Relaxed structures from a DFT study of gaseous Mn(EtCp); name: (ethylcyclopentadienyl)manganese

They can include metastable forms and fragments. An ion may have rearranged or come apart. Learned potentials proposed many of the starting structures.

The neutral form of Mn(EtCp) (7 C, 9 H and 1 Mn atoms, septet), relaxed in ωB97X-D3(BJ):
17
pbc="F F F"
Mn -1.54 1.115 -1.779
C -1.287 -0.591 -0.131
C -0.125 0.231 -0.061
C 0.345 1.013 1.139
C 1.24 0.179 2.062
C 0.563 0.096 -1.302
C -0.167 -0.807 -2.128
C -1.312 -1.232 -1.403
H -2.022 -0.716 0.666
H -0.529 1.377 1.704
H 0.893 1.908 0.803
H 2.134 -0.175 1.524
H 0.702 -0.708 2.431
H 1.574 0.765 2.933
H 1.5 0.59 -1.563
H 0.106 -1.118 -3.137
H -2.074 -1.927 -1.756

The cation of Mn(EtCp) (7 C, 9 H and 1 Mn atoms, charge +1, sextet), relaxed in ωB97X-D3(BJ):
17
pbc="F F F"
Mn -0.086 1.495 -0.701
C 1.023 -0.445 -0.98
C 0.31 -0.499 0.257
C -0.999 -1.214 0.474
C -2.133 -0.31 -0.038
C 0.842 0.519 1.104
C 1.885 1.196 0.397
C 1.997 0.599 -0.893
H 0.863 -1.101 -1.838
H -1.145 -1.436 1.542
H -1.009 -2.174 -0.064
H -2.021 -0.112 -1.126
H -2.161 0.648 0.526
H -3.138 -0.745 0.077
H 0.52 0.732 2.126
H 2.52 1.991 0.792
H 2.734 0.856 -1.656

The anion of Mn(EtCp) (7 C, 9 H and 1 Mn atoms, charge -1, sextet), relaxed in ωB97X-D3(BJ):
17
pbc="F F F"
Mn -2.397 1.298 1.088
C 0.314 1.247 0.607
C -0.199 0.085 -0.035
C -0.215 -0.18 -1.518
C 1.064 -0.862 -2.027
C -0.628 -0.809 0.985
C -0.382 -0.202 2.248
C 0.201 1.07 2.014
H 0.716 2.127 0.097
H -0.362 0.771 -2.06
H -1.088 -0.809 -1.769
H 1.216 -1.829 -1.52
H 1.947 -0.237 -1.813
H 1.026 -1.045 -3.116
H -1.081 -1.791 0.818
H -0.623 -0.629 3.224
H 0.489 1.796 2.778
